Relaxed surfaces of BaMg6Zn4 (P-6m2)

Miller indices refer to the conventional cell with roughly a = 7.8 Å, c = 4.6 Å. A slab's termination, or an adsorbate's site, needn't be the most stable one. Unless it was free, the lattice is the bulk crystal's, which may come from another functional.

A (10-10) slab (2 Ba, 12 Mg and 8 Zn atoms), relaxed in r2SCAN with the first 8 atoms held:
22
Lattice="4.5525 0 0 0 7.8036 0 0 0 27.9329" pbc="T T F"
Zn 2.276 1.372 11.814
Zn 2.276 6.432 11.814
Mg 0 0 12.835
Ba 0 3.902 13.275
Mg 2.276 1.506 14.658
Mg 2.276 6.298 14.658
Zn 0 0 15.527
Zn 2.276 3.902 16.196
Mg 2.276 2.254 8.043
Mg 2.276 5.549 8.043
Zn 0 3.902 8.594
Zn 2.276 0 9.605
Mg 0 1.608 10.096
Mg 0 6.195 10.096
Mg 2.276 3.902 10.52
Mg 0 2.32 16.879
Mg 0 5.484 16.879
Mg 2.276 0 17.27
Zn 2.276 2.526 18.628
Zn 2.276 5.277 18.628
Mg 0 3.902 19.503
Ba 0 0 19.951

A (10-10) slab (4 Ba, 24 Mg and 16 Zn atoms), relaxed in r2SCAN with the first 14 atoms held:
44
Lattice="4.5525 0 0 0 15.6072 0 0 0 29.3162" pbc="T T F"
Zn 2.276 1.372 13.197
Zn 2.276 6.432 13.197
Zn 2.276 9.175 13.197
Zn 2.276 14.235 13.197
Mg 0 0 14.218
Mg 0 7.804 14.218
Ba 0 3.902 14.658
Ba 0 11.705 14.658
Mg 2.276 1.506 16.041
Mg 2.276 6.298 16.041
Mg 2.276 9.309 16.041
Mg 2.276 14.101 16.041
Zn 0 0 16.911
Zn 0 7.804 16.911
Ba 0 0 8.029
Mg 2.276 2.451 9.363
Mg 2.276 5.602 9.431
Mg 2.276 10.005 9.431
Mg 2.276 13.156 9.363
Zn 0 3.933 9.945
Zn 0 11.674 9.945
Zn 2.276 0 10.741
Zn 2.276 7.804 11.027
Mg 0 1.601 11.481
Mg 0 6.203 11.482
Mg 0 9.405 11.482
Mg 0 14.006 11.481
Mg 2.276 3.932 11.907
Mg 2.276 11.675 11.907
Zn 2.276 3.848 17.43
Zn 2.276 11.759 17.43
Mg 0 5.498 18.237
Mg 0 10.109 18.237
Mg 0 2.337 18.283
Mg 0 13.271 18.283
Mg 2.276 0 18.676
Mg 2.276 7.804 18.846
Zn 2.276 4.993 19.745
Zn 2.276 10.614 19.745
Zn 2.276 2.429 20.097
Zn 2.276 13.178 20.097
Mg 0 3.897 20.899
Mg 0 11.71 20.899
Ba 0 0 21.385

A (11-20) slab (3 Ba, 18 Mg and 12 Zn atoms), relaxed in r2SCAN:
33
Lattice="4.5525 0 0 0 13.5162 0 0 0 26.743" pbc="T T F"
Mg 0 10.427 7.969
Mg 2.276 1.124 8.083
Zn 2.276 11.877 8.441
Zn 0 2.352 9.316
Ba 0 6.812 9.399
Zn 2.276 9.544 9.422
Mg 2.276 3.916 9.534
Mg 0 13.14 9.525
Mg 2.276 1.425 11.043
Mg 0 10.387 11.017
Zn 2.276 12.145 11.007
Mg 0 3.639 11.767
Mg 2.276 8.153 11.854
Zn 2.276 5.363 11.95
Ba 0 0.009 13.372
Zn 2.276 3.029 13.372
Mg 0 6.334 13.372
Zn 0 9.048 13.372
Mg 2.276 10.742 13.372
Zn 2.276 5.363 14.793
Mg 2.276 8.153 14.889
Mg 0 3.639 14.976
Mg 2.276 1.425 15.7
Mg 0 10.387 15.726
Zn 2.276 12.145 15.736
Mg 2.276 3.916 17.209
Mg 0 13.14 17.218
Ba 0 6.812 17.344
Zn 2.276 9.544 17.321
Zn 0 2.352 17.427
Zn 2.276 11.877 18.302
Mg 2.276 1.124 18.66
Mg 0 10.427 18.774

A (20-21) slab (4 Ba, 24 Mg and 16 Zn atoms), relaxed in r2SCAN with the first 19 atoms held:
44
Lattice="7.8036 0 0 3.9018 11.339 0 0 0 25.8336" pbc="T T F"
Mg 3.902 7.573 11.164
Mg 2.396 4.659 11.272
Mg 5.408 4.659 11.272
Ba 7.804 7.311 11.518
Mg 1.57 1.51 11.694
Mg 6.234 1.51 11.694
Zn 5.274 10.009 11.701
Zn 10.334 10.009 11.701
Zn 7.804 3.742 12.507
Zn 3.902 5.968 13.327
Mg 3.902 3.104 13.366
Mg 3.902 11.229 13.878
Mg 5.408 8.314 13.985
Mg 10.2 8.314 13.985
Ba 7.804 10.967 14.231
Zn 1.372 2.326 14.415
Zn 6.432 2.326 14.415
Mg 6.234 5.166 14.408
Mg 9.373 5.166 14.408
Mg 7.804 7.387 7.985
Zn 7.804 10.088 8.012
Mg 3.902 4 8.477
Mg 2.361 0.928 8.632
Mg 5.443 0.928 8.632
Ba 7.804 3.71 8.734
Zn 2.534 6.373 8.982
Zn 5.269 6.373 8.982
Mg 5.45 9.193 8.982
Mg 10.157 9.193 8.982
Zn 7.804 0.098 9.816
Zn 3.902 2.326 10.551
Mg 7.804 10.79 10.743
Zn 7.804 7.457 15.064
Zn 3.902 9.633 16.032
Mg 3.902 6.815 16.237
Mg 7.804 3.488 16.641
Mg 1.439 0.598 16.68
Mg 6.364 0.598 16.68
Zn 6.536 5.981 16.978
Zn 9.071 5.981 16.978
Mg 6.256 8.778 17.032
Mg 9.351 8.778 17.032
Ba 3.902 3.393 17.119
Zn 7.804 11.121 17.433

A (0001) slab (3 Ba, 18 Mg and 12 Zn atoms), relaxed in r2SCAN with the first 11 atoms held:
33
Lattice="7.8036 0 0 -3.9018 6.7581 0 0 0 27.1812" pbc="T T F"
Ba 0 0 12.452
Mg 3.902 0.44 12.452
Mg 2.332 3.159 12.452
Mg 5.472 3.159 12.452
Zn 0 4.505 12.452
Zn 2.53 1.461 14.729
Zn 5.274 1.461 14.729
Mg 0 2.767 14.729
Zn 3.902 3.837 14.729
Mg -1.506 5.375 14.729
Mg 1.506 5.375 14.729
Ba 0 0 7.687
Zn 0 4.505 7.923
Mg 3.902 0.44 7.981
Mg 2.332 3.159 7.981
Mg 5.471 3.159 7.981
Zn 2.494 1.44 10.198
Zn 5.31 1.44 10.198
Mg 0 2.752 10.161
Zn 3.902 3.879 10.198
Mg -1.519 5.382 10.161
Mg 1.519 5.382 10.161
Ba 0 0 17.043
Mg 3.902 0.431 16.99
Mg 2.324 3.164 16.99
Mg 5.48 3.164 16.99
Zn 0 4.505 17.047
Zn 2.603 1.503 19.307
Zn 5.2 1.503 19.307
Zn 3.902 3.752 19.307
Mg 0 2.684 19.353
Mg -1.577 5.416 19.353
Mg 1.577 5.416 19.353

A (21-30) slab (4 Ba, 24 Mg and 16 Zn atoms), relaxed in r2SCAN with the first 16 atoms held:
44
Lattice="4.5525 0 0 0 20.6464 0 0 0 27.3415" pbc="T T F"
Zn 0 2.949 11.769
Mg 0 11.205 11.779
Mg 0 0.305 12.278
Zn 2.276 17.616 12.92
Mg 2.276 9.185 13.009
Mg 2.276 2.38 13.412
Ba 0 14.747 13.472
Zn 2.276 6.417 13.678
Mg 0 4.712 13.804
Zn 2.276 20.209 13.818
Mg 2.276 12.031 13.994
Zn 0 10.323 14.323
Mg 0 18.578 14.333
Mg 0 7.679 14.832
Zn 2.276 4.344 15.474
Mg 2.276 16.559 15.563
Mg 2.276 14.897 8.055
Mg 0 10.685 8.775
Zn 2.276 12.217 8.928
Zn 0 16.302 9.042
Mg 2.276 18.008 9.036
Mg 0 13.649 9.747
Zn 2.276 10.103 10.35
Mg 2.276 1.608 10.587
Ba 0 7.412 10.856
Mg 2.276 15.703 10.887
Mg 0 17.969 11.204
Zn 2.276 19.619 11.281
Zn 2.276 12.942 11.4
Mg 2.276 4.57 11.55
Ba 0 1.535 16.05
Mg 2.276 9.721 15.965
Zn 2.276 13.8 16.083
Zn 2.276 6.91 16.414
Mg 0 12.058 16.403
Mg 2.276 19.299 16.487
Mg 0 5.336 16.788
Zn 0 17.777 17.014
Mg 0 15.045 17.373
Zn 2.276 11.449 18.152
Ba 0 8.77 18.508
Mg 2.276 16.79 18.475
Zn 2.276 13.958 18.635
Mg 0 12.595 19.366

A (30-31) slab (6 Ba, 36 Mg and 24 Zn atoms), relaxed in r2SCAN with the first 24 atoms held:
66
Lattice="7.8036 0 0 3.9018 15.2381 0 0 0 27.9142" pbc="T T F"
Zn 3.902 7.161 11.938
Ba 7.804 12.241 11.938
Mg 5.408 9.587 12.168
Mg 10.2 9.587 12.168
Mg 3.902 4.35 12.487
Mg 6.234 6.564 13.145
Mg 9.373 6.564 13.145
Zn 7.804 8.905 13.547
Mg 7.804 1.278 13.563
Zn 1.372 3.771 13.657
Zn 6.432 3.771 13.657
Ba 3.902 1.083 13.957
Zn 3.902 11.242 13.957
Mg 5.408 13.667 14.187
Mg 10.2 13.667 14.187
Mg 3.902 8.43 14.506
Mg 6.234 10.645 15.164
Mg 9.373 10.645 15.164
Mg 7.804 5.359 15.582
Zn 7.804 12.985 15.566
Zn 6.432 7.851 15.676
Zn 9.175 7.851 15.676
Zn 7.804 0.084 15.976
Ba 3.902 5.163 15.976
Zn 7.804 14.465 7.981
Mg 2.22 1.432 8.359
Mg 5.584 1.432 8.359
Mg 7.804 11.743 8.444
Mg 5.461 13.646 9.1
Mg 10.146 13.646 9.1
Mg 3.902 8.427 9.56
Zn 5.256 10.878 9.605
Zn 10.352 10.878 9.605
Zn 7.804 0.631 9.735
Zn 3.902 3.126 9.849
Ba 7.804 8.226 9.828
Mg 2.364 5.438 10.184
Mg 5.44 5.438 10.184
Mg 3.902 0.324 10.573
Mg 1.567 2.53 11.145
Mg 6.236 2.53 11.145
Mg 3.902 12.473 11.546
Zn 7.804 4.884 11.57
Zn 5.345 14.932 11.688
Zn 10.262 14.932 11.688
Mg 1.486 2.477 16.183
Mg 6.318 2.477 16.183
Mg 3.902 12.469 16.529
Mg 6.206 14.652 17.128
Mg 9.401 14.652 17.128
Zn 3.902 1.802 17.418
Mg 7.804 9.412 17.647
Zn 6.439 11.873 17.726
Zn 9.169 11.873 17.726
Zn 7.804 4.143 17.979
Ba 3.902 9.289 18.072
Mg 6.363 6.511 18.204
Mg 9.244 6.511 18.204
Mg 7.804 1.426 18.666
Mg 2.357 3.47 19.109
Mg 5.446 3.47 19.109
Zn 3.902 5.845 19.105
Zn 2.616 0.695 19.535
Zn 5.188 0.695 19.535
Mg 7.804 13.472 19.523
Ba 3.902 13.458 19.967

A (10-10) slab (2 Ba, 12 Mg and 8 Zn atoms), relaxed in RPBE with the first 11 atoms held:
22
Lattice="4.63 0 0 0 7.9956 0 0 0 28.2284" pbc="T T F"
Ba 0 0 6.784
Mg 0 3.998 7.2
Zn 2.315 2.548 8.048
Zn 2.315 5.448 8.048
Mg 2.315 0 9.49
Mg 0 2.383 9.89
Mg 0 5.612 9.89
Zn 2.315 3.998 10.618
Zn 0 0 11.266
Mg 2.315 1.538 12.154
Mg 2.315 6.458 12.154
Ba 0 3.998 13.57
Mg 0 0 14.047
Zn 2.315 1.5 15.02
Zn 2.315 6.495 15.02
Mg 2.315 3.998 16.412
Mg 0 1.665 16.817
Mg 0 6.33 16.817
Zn 2.315 0 17.279
Zn 0 3.998 18.423
Mg 2.315 2.294 18.927
Mg 2.315 5.701 18.927

A (10-10) slab with Cl added as an adsorbate (4 Ba, 1 Cl, 24 Mg and 16 Zn atoms), relaxed in RPBE with the first 22 atoms held:
45
Lattice="4.63 7.9956 0 -4.63 7.9956 0 0 0 28.2284" pbc="T T F"
Mg -2.315 5.681 6.794
Mg 2.315 5.681 6.794
Mg -2.315 10.31 6.794
Mg 2.315 10.31 6.794
Zn 0 3.998 7.315
Zn 0 11.993 7.315
Zn -2.315 7.996 8.374
Zn 2.315 7.996 8.374
Mg 0 1.656 8.902
Mg 0 6.339 8.902
Mg 0 9.652 8.902
Mg 0 14.335 8.902
Mg -2.315 3.998 9.333
Mg 2.315 3.998 9.333
Zn -2.315 6.558 10.676
Zn 2.315 6.558 10.676
Zn -2.315 9.433 10.676
Zn 2.315 9.433 10.676
Mg 0 0 11.699
Mg 0 7.996 11.699
Ba 0 3.998 12.154
Ba 0 11.993 12.154
Mg -2.315 6.454 13.575
Mg 2.315 6.453 13.581
Mg -2.315 9.537 13.575
Mg 2.315 9.538 13.581
Zn 0.007 7.996 14.455
Zn 4.623 7.996 14.455
Zn -2.315 3.997 15.077
Zn 2.315 3.998 15.077
Mg -0.028 2.38 15.854
Mg 0.028 5.616 15.854
Mg 0.028 10.376 15.854
Mg -0.028 13.611 15.854
Mg -2.315 7.996 16.245
Mg 2.315 7.996 16.308
Zn -2.315 5.367 17.562
Zn -2.315 10.624 17.562
Zn 2.315 5.446 17.725
Zn 2.315 10.545 17.725
Mg 0 3.998 18.552
Mg 0 11.993 18.552
Ba -4.492 7.996 19.175
Ba -0.138 7.996 19.175
Cl -2.315 7.996 21.233

A (10-10) slab with Cl added as an adsorbate (4 Ba, 1 Cl, 24 Mg and 16 Zn atoms), relaxed in RPBE with the first 22 atoms held:
45
Lattice="4.63 7.9956 0 -4.63 7.9956 0 0 0 28.2284" pbc="T T F"
Mg -2.315 5.681 6.794
Mg 2.315 5.681 6.794
Mg -2.315 10.31 6.794
Mg 2.315 10.31 6.794
Zn 0 3.998 7.315
Zn 0 11.993 7.315
Zn -2.315 7.996 8.374
Zn 2.315 7.996 8.374
Mg 0 1.656 8.902
Mg 0 6.339 8.902
Mg 0 9.652 8.902
Mg 0 14.335 8.902
Mg -2.315 3.998 9.333
Mg 2.315 3.998 9.333
Zn -2.315 6.558 10.676
Zn 2.315 6.558 10.676
Zn -2.315 9.433 10.676
Zn 2.315 9.433 10.676
Mg 0 0 11.699
Mg 0 7.996 11.699
Ba 0 3.998 12.154
Ba 0 11.993 12.154
Mg -2.318 6.442 13.567
Mg 2.318 6.442 13.567
Mg -2.31 9.526 13.582
Mg 2.31 9.527 13.582
Zn 0 -0.001 14.47
Zn 0 7.947 14.473
Zn -2.319 4.012 15.067
Zn 2.319 4.012 15.067
Mg 0 10.372 15.796
Mg 0 2.395 15.887
Mg 0 5.561 15.928
Mg 0 13.592 15.863
Mg -2.329 7.959 16.261
Mg 2.329 7.959 16.261
Zn -2.289 10.611 17.545
Zn 2.289 10.611 17.545
Zn -2.272 5.413 17.751
Zn 2.271 5.413 17.751
Mg 0 11.995 18.548
Mg 0 3.864 18.843
Ba 0 8.024 18.967
Ba 0 0.058 19.082
Cl 0 2.505 20.918

A (10-10) slab with Cl added as an adsorbate (4 Ba, 1 Cl, 24 Mg and 16 Zn atoms), relaxed in RPBE with the first 22 atoms held:
45
Lattice="4.63 7.9956 0 -4.63 7.9956 0 0 0 28.2284" pbc="T T F"
Mg -2.315 5.681 6.794
Mg 2.315 5.681 6.794
Mg -2.315 10.31 6.794
Mg 2.315 10.31 6.794
Zn 0 3.998 7.315
Zn 0 11.993 7.315
Zn -2.315 7.996 8.374
Zn 2.315 7.996 8.374
Mg 0 1.656 8.902
Mg 0 6.339 8.902
Mg 0 9.652 8.902
Mg 0 14.335 8.902
Mg -2.315 3.998 9.333
Mg 2.315 3.998 9.333
Zn -2.315 6.558 10.676
Zn 2.315 6.558 10.676
Zn -2.315 9.433 10.676
Zn 2.315 9.433 10.676
Mg 0 0 11.699
Mg 0 7.996 11.699
Ba 0 3.998 12.154
Ba 0 11.993 12.154
Mg -2.32 6.451 13.577
Mg 2.32 6.451 13.577
Mg -2.31 9.54 13.577
Mg 2.31 9.54 13.577
Zn 0 0.027 14.472
Zn 0 7.969 14.472
Zn -2.307 11.993 15.07
Zn 2.307 11.993 15.07
Mg 0 10.38 15.834
Mg 0 13.607 15.834
Mg 0 2.416 15.913
Mg 0 5.579 15.913
Mg -2.315 7.996 16.259
Mg 2.315 7.996 16.259
Zn -2.317 5.412 17.643
Zn 2.317 5.412 17.643
Zn -2.313 10.58 17.643
Zn 2.313 10.58 17.643
Mg 0 11.993 18.556
Mg 0 3.998 18.807
Ba 0 0.053 19.022
Ba 0 7.943 19.022
Cl 0 3.998 21.153

A (10-10) slab with OH added as an adsorbate (4 Ba, 1 H, 24 Mg, 1 O and 16 Zn atoms), relaxed in RPBE with the first 22 atoms held:
46
Lattice="4.63 7.9956 0 -4.63 7.9956 0 0 0 28.2284" pbc="T T F"
Mg -2.315 5.681 6.794
Mg 2.315 5.681 6.794
Mg -2.315 10.31 6.794
Mg 2.315 10.31 6.794
Zn 0 3.998 7.315
Zn 0 11.993 7.315
Zn -2.315 7.996 8.374
Zn 2.315 7.996 8.374
Mg 0 1.656 8.902
Mg 0 6.339 8.902
Mg 0 9.652 8.902
Mg 0 14.335 8.902
Mg -2.315 3.998 9.333
Mg 2.315 3.998 9.333
Zn -2.315 6.558 10.676
Zn 2.315 6.558 10.676
Zn -2.315 9.433 10.676
Zn 2.315 9.433 10.676
Mg 0 0 11.699
Mg 0 7.996 11.699
Ba 0 3.998 12.154
Ba 0 11.993 12.154
Mg -2.315 6.454 13.566
Mg 2.315 6.451 13.588
Mg -2.315 9.533 13.574
Mg 2.315 9.53 13.583
Zn 0.009 7.989 14.454
Zn 4.621 7.989 14.454
Zn -2.315 11.987 15.088
Zn 2.315 11.99 15.067
Mg -0.034 2.372 15.856
Mg 0.033 5.613 15.861
Mg 0.034 10.368 15.856
Mg -0.033 13.609 15.861
Mg -2.315 7.981 16.229
Mg 2.315 7.991 16.329
Zn -2.315 5.334 17.54
Zn -2.315 10.611 17.554
Zn 2.315 5.442 17.741
Zn 2.315 10.544 17.732
Mg 0.008 3.986 18.561
Mg -0.008 11.982 18.561
Ba -4.4 7.992 19.213
Ba -0.23 7.992 19.213
O -2.315 7.881 20.677
H -2.315 7.392 21.516

A (10-10) slab with OH added as an adsorbate (4 Ba, 1 H, 24 Mg, 1 O and 16 Zn atoms), relaxed in RPBE with the first 22 atoms held:
46
Lattice="4.63 7.9956 0 -4.63 7.9956 0 0 0 28.2284" pbc="T T F"
Ba 0 0 6.784
Ba 0 7.996 6.784
Mg 0 3.998 7.2
Mg 0 11.993 7.2
Zn -2.315 5.448 8.048
Zn 2.315 5.448 8.048
Zn -2.315 10.543 8.048
Zn 2.315 10.543 8.048
Mg -2.315 7.996 9.49
Mg 2.315 7.996 9.49
Mg 0 2.383 9.89
Mg 0 5.612 9.89
Mg 0 10.379 9.89
Mg 0 13.608 9.89
Zn -2.315 3.998 10.618
Zn 2.315 3.998 10.618
Zn 0 0 11.266
Zn 0 7.996 11.266
Mg -2.315 6.458 12.154
Mg 2.315 6.458 12.154
Mg -2.315 9.533 12.154
Mg 2.315 9.533 12.154
Ba 0 3.997 13.635
Ba 0 11.994 13.635
Mg -4.613 7.996 14.098
Mg -0.016 7.996 14.092
Zn -2.314 6.336 14.908
Zn -2.314 9.656 14.908
Zn 2.316 6.449 15.057
Zn 2.316 9.543 15.057
Mg -2.318 4.093 16.661
Mg -2.318 11.898 16.661
Zn -2.32 7.996 16.839
Mg -0.014 1.696 16.872
Mg 0.014 6.302 16.857
Mg 0.014 9.689 16.857
Mg -0.014 14.295 16.872
Zn 2.315 7.996 17.287
Zn -0.007 4.005 18.56
Zn -0.007 11.987 18.56
Mg 2.309 5.773 19.028
Mg 2.309 10.219 19.028
Mg -2.294 6.329 19.128
Mg -2.295 9.662 19.128
O -2.283 7.995 20.27
H -2.213 7.996 21.236
